Relaxed surfaces of Hg3AsS4Cl (P63mc)

Miller indices refer to the conventional cell with roughly a = 7.4 Å, c = 8.9 Å. A slab's termination, or an adsorbate's site, needn't be the most stable one. Unless it was free, the lattice is the bulk crystal's, which may come from another functional.

A (0001) slab (4 As, 4 Cl, 12 Hg and 16 S atoms), relaxed in r2SCAN+rVV10 with the first 18 atoms held:
36
Lattice="7.4852 0 0 -3.7426 6.4824 0 0 0 30.55" pbc="T T F"
S 1.665 0.961 11.541
S 5.82 0.961 11.541
S 3.743 4.56 11.541
Hg -1.829 3.266 12.588
Hg 1.829 3.266 12.588
Hg 0 6.434 12.588
As 0 0 12.774
S 0 4.322 13.85
Cl 3.743 2.161 14.538
S 0 1.923 16.012
S -2.078 5.521 16.012
S 2.078 5.521 16.012
Hg 3.743 0.049 17.059
Hg 1.914 3.217 17.059
Hg 5.572 3.217 17.059
As 0 0 17.245
S 3.743 2.161 18.321
Cl 0 4.322 19.009
S 0 1.949 6.996
S -2.055 5.508 6.996
S 2.055 5.508 6.996
As 0 0 8.201
Hg 3.743 0.006 8.157
Hg 1.876 3.238 8.157
Hg 5.609 3.238 8.157
S 3.743 2.161 9.317
Cl 0 4.322 9.985
S 1.682 0.971 20.442
S 5.804 0.971 20.442
S 3.743 4.541 20.442
As 0 0 21.622
Hg -1.829 3.266 21.618
Hg 1.829 3.266 21.618
Hg 0 6.434 21.618
S 0 4.322 22.884
Cl 3.743 2.161 23.329

A (11-20) slab (6 As, 6 Cl, 18 Hg and 24 S atoms), relaxed in r2SCAN+rVV10 with the first 26 atoms held:
54
Lattice="8.9421 0 0 0 12.9648 0 0 0 25.2833" pbc="T T F"
S 7.914 5.521 10.564
S 3.443 7.444 10.564
Hg 0.019 3.217 10.728
Hg 4.49 9.748 10.728
Hg 4.49 3.266 10.813
Hg 0.019 9.699 10.813
S 3.443 0.961 10.977
S 7.914 12.003 10.977
As 0.206 0 12.642
As 4.677 0 12.642
S 7.914 1.923 12.642
Cl 1.969 4.322 12.642
S 5.752 4.322 12.642
Hg 4.49 6.434 12.642
Hg 0.019 6.531 12.642
S 1.281 8.643 12.642
Cl 6.44 8.643 12.642
S 3.443 11.042 12.642
S 3.443 0.961 14.307
S 7.914 12.003 14.307
Hg 4.49 3.266 14.471
Hg 0.019 9.699 14.471
Hg 0.019 3.217 14.555
Hg 4.49 9.748 14.555
S 7.914 5.521 14.719
S 3.443 7.444 14.719
S 7.99 5.783 7.075
S 3.519 7.182 7.075
Hg 8.917 3.717 7.596
Hg 4.446 9.248 7.596
S 1.36 2.161 8.73
S 5.831 10.803 8.73
Cl 6.529 1.904 8.849
Cl 2.058 11.061 8.849
S 3.493 4.421 8.853
As 4.641 6.3 8.868
As 0.17 6.664 8.868
S 7.964 8.544 8.853
Hg 0.336 0.082 9.256
Hg 4.807 12.883 9.256
Hg 0.336 0.082 16.028
Hg 4.807 12.883 16.028
Cl 6.529 1.904 16.434
S 3.493 4.421 16.43
As 4.641 6.3 16.415
As 0.17 6.664 16.415
S 7.964 8.544 16.43
Cl 2.058 11.061 16.434
S 1.36 2.161 16.553
S 5.831 10.803 16.553
Hg 8.917 3.717 17.687
Hg 4.446 9.248 17.687
S 7.99 5.783 18.208
S 3.519 7.182 18.208

A (0001) slab (8 As, 8 Cl, 24 Hg and 32 S atoms), relaxed in r2SCAN+rVV10 with the first 38 atoms held:
72
Lattice="7.4852 0 0 0 12.9648 0 0 0 32.0242" pbc="T T F"
Cl 3.743 2.161 11.541
Cl 0 8.643 11.541
S 0 1.923 13.015
S 2.078 5.521 13.015
S 5.408 5.521 13.015
S 3.743 8.405 13.015
S 1.665 12.003 13.015
S 5.82 12.003 13.015
Hg 3.743 0.049 14.062
Hg 1.914 3.217 14.062
Hg 5.572 3.217 14.062
Hg 0 6.531 14.062
Hg 1.829 9.699 14.062
Hg 5.656 9.699 14.062
As 0 0 14.249
As 3.743 6.482 14.249
S 3.743 2.161 15.324
S 0 8.643 15.324
Cl 0 4.322 16.012
Cl 3.743 10.804 16.012
S 1.665 0.961 17.486
S 5.82 0.961 17.486
S 3.743 4.56 17.486
S 2.078 7.444 17.486
S 5.408 7.444 17.486
S 0 11.042 17.486
Hg 1.829 3.266 18.533
Hg 5.656 3.266 18.533
Hg 0 6.434 18.533
Hg 1.914 9.748 18.533
Hg 5.572 9.748 18.533
Hg 3.743 12.916 18.533
As 0 0 18.72
As 3.743 6.482 18.72
S 0 4.322 19.795
S 3.743 10.804 19.795
Cl 3.743 2.161 20.483
Cl 0 8.643 20.483
Cl 3.743 10.803 7.305
S 1.673 1.011 8.432
S 5.812 1.011 8.432
S 0 11.044 8.375
S 3.743 4.524 8.527
S 2.051 7.421 8.469
S 5.435 7.421 8.469
Hg 1.991 9.818 9.342
Hg 5.494 9.818 9.342
Hg 3.743 12.777 9.298
Hg 1.859 3.213 9.634
Hg 5.626 3.213 9.634
As 0 12.953 9.607
As 3.743 6.498 9.681
Hg 0 6.551 9.681
S 0 4.336 10.805
S 3.743 10.801 10.835
S 0 1.937 21.979
S 2.069 5.528 21.975
S 5.416 5.528 21.975
S 3.743 8.396 21.955
S 1.665 12.01 21.955
S 5.82 12.01 21.955
Hg 3.743 0.261 22.736
Hg 1.723 9.622 22.779
Hg 5.762 9.622 22.779
Hg 1.908 3.249 23.103
Hg 5.577 3.249 23.103
Hg 0 6.486 23.146
As 0 0.028 23.184
As 3.743 6.454 23.189
S 3.743 2.134 24.338
S 0 8.695 24.293
Cl 0 4.337 24.889

A (10-13) slab (8 As, 8 Cl, 24 Hg and 32 S atoms), relaxed in r2SCAN+rVV10 with the first 32 atoms held:
72
Lattice="7.4852 0 0 3.7426 21.4045 0 0 0 27.9234" pbc="T T F"
S 5.82 19.816 11.935
S 9.15 19.816 11.935
Cl 7.485 16.147 12
Cl 3.743 4.463 12.451
S 1.665 7.915 12.486
S 5.82 7.915 12.486
Hg 1.829 10.446 12.475
Hg 5.656 10.446 12.475
Hg 3.743 21.171 12.465
S 7.485 2.212 12.729
As 7.485 21.204 12.654
S 7.485 11.933 13.18
S 3.743 16.546 13.439
S 7.485 5.295 13.691
Hg 5.656 18.159 13.849
Hg 9.314 18.159 13.849
Hg 3.743 7.435 13.859
As 7.485 7.557 14.008
S 5.408 13.926 14.643
S 9.563 13.926 14.643
Cl 3.743 10.257 14.708
S 2.078 2.026 15.194
S 5.408 2.026 15.194
Hg 1.914 4.557 15.183
Hg 5.572 4.557 15.183
Hg 7.485 15.281 15.173
Cl 3.743 19.978 15.159
As 3.743 15.315 15.363
S 7.485 17.727 15.437
S 3.743 6.043 15.889
S 7.485 10.657 16.147
S 7.485 20.81 16.399
S 5.888 20.149 7.567
S 9.084 20.148 7.567
S 7.486 17.01 8.184
Hg 3.743 19.469 8.449
As 7.486 19.305 8.851
S 5.431 13.777 9.741
S 9.539 13.777 9.741
Hg 5.619 16.357 9.692
Hg 9.352 16.358 9.692
S 3.743 17.749 10.402
S 3.742 1.107 10.612
S 3.743 11.112 10.941
As 3.743 13.4 11.222
Hg 7.485 13.428 11.214
Hg 2.053 2.573 11.611
Hg 5.433 2.573 11.611
Hg 7.485 1.495 16.667
As 3.743 1.693 16.737
Hg 5.587 12.28 16.671
Hg 9.384 12.279 16.671
Cl 7.485 4.279 17.263
S 1.677 8.013 17.345
S 5.809 8.014 17.345
Cl 7.485 14.084 17.721
Hg 3.743 9.409 18.003
As 7.485 9.366 18.036
Hg 5.737 20.197 18.116
Hg 9.234 20.197 18.116
S 3.743 11.878 18.247
S 3.743 4.756 18.663
S 3.743 21.361 18.664
Cl 7.485 18.654 19.166
Hg 1.849 6.326 19.325
Hg 5.637 6.326 19.325
S 2.081 1.962 19.82
S 5.405 1.962 19.82
Hg 7.485 3.317 20.18
Cl 3.743 8.071 20.446
As 3.743 3.312 20.464
S 7.485 5.737 20.832

A (11-23) slab (10 As, 10 Cl, 30 Hg and 40 S atoms), relaxed in r2SCAN+rVV10 with the first 40 atoms held:
90
Lattice="12.9648 0 0 6.4824 14.3536 0 0 0 28.0137" pbc="T T F"
S 13.926 9.199 11.476
S 1.923 1.861 11.605
Cl 10.804 6.655 11.617
S 7.444 8.876 11.733
S 17.286 11.94 12.245
Hg 6.531 2.513 12.424
Hg 9.748 9.657 12.45
Hg 16.23 9.723 12.397
S 12.003 0.558 12.642
As 12.965 2.629 12.569
S 4.56 7.574 12.77
Cl 8.643 12.368 12.783
S 5.521 0.235 12.899
S 8.643 3.299 13.411
Hg 3.217 1.016 13.616
Hg 9.699 1.082 13.563
Hg 12.916 8.226 13.589
As 6.482 8.342 13.735
S 7.444 6.271 13.808
Cl 4.322 3.728 13.949
S 14.887 13.287 13.936
S 13.926 5.948 14.065
S 10.804 9.012 14.577
Hg 9.748 6.795 14.729
Hg 3.266 6.729 14.781
Hg 6.531 13.939 14.755
As 12.965 14.055 14.901
S 12.003 11.984 14.973
S 11.042 4.646 15.102
Cl 15.126 9.441 15.115
S 5.521 11.661 15.231
S 2.161 0.372 15.743
Hg 6.434 5.298 15.921
Hg 16.182 12.442 15.947
Hg 9.699 12.508 15.895
S 13.926 3.344 16.139
As 12.965 5.414 16.067
Cl 10.804 0.8 16.281
S 8.405 10.359 16.268
S 7.444 3.021 16.396
S 0.743 0.59 7.016
S 17.406 13.351 7.926
Hg 2.742 0.764 8.174
S 5.78 6.498 8.274
As 19.214 14.118 8.916
S 8.553 4.834 9.092
S 7.461 12.08 9.12
Hg 3.762 6.55 9.41
S 14.009 11.796 9.441
Hg 13.025 14.034 9.595
S 4.322 0.558 9.906
As 6.787 5.617 10.138
Hg 16.466 12.685 10.06
Hg 9.66 12.64 10.232
S 5.568 3.57 10.298
Cl 8.619 0.937 10.418
S 11.038 10.518 10.423
S 11.93 3.144 10.591
Hg 12.852 5.409 10.769
S 15.107 6.224 11.086
Hg 9.413 3.959 11.185
Hg 6.477 11.19 11.273
Hg 3.355 3.979 11.415
As 12.968 11.244 11.412
S 4.319 6.042 16.899
Hg 3.398 3.745 17.118
Hg 9.699 3.901 17.131
As 6.475 11.106 17.205
Hg 13.082 11.068 17.172
S 4.49 1.562 17.323
S 5.545 9.053 17.31
Cl 8.643 6.51 17.516
S 12.012 8.789 17.539
S 15.268 11.749 18.124
Hg 16.031 9.395 18.243
As 6.297 2.295 18.32
Hg 9.822 9.804 18.347
S 7.232 0.229 18.468
Hg 12.973 3.06 18.511
S 14.937 7.232 18.509
Cl 10.821 12.274 18.513
Hg 9.323 1.214 18.836
S 10.702 3.093 19.332
As 13.146 8.065 19.463
Cl 2.136 3.422 19.674
S 12.111 6.049 19.716
Hg 6.481 8.803 19.662
Hg 10.061 7.147 20.02
S 8.711 9.043 20.525
Cl 4.372 9.192 20.85
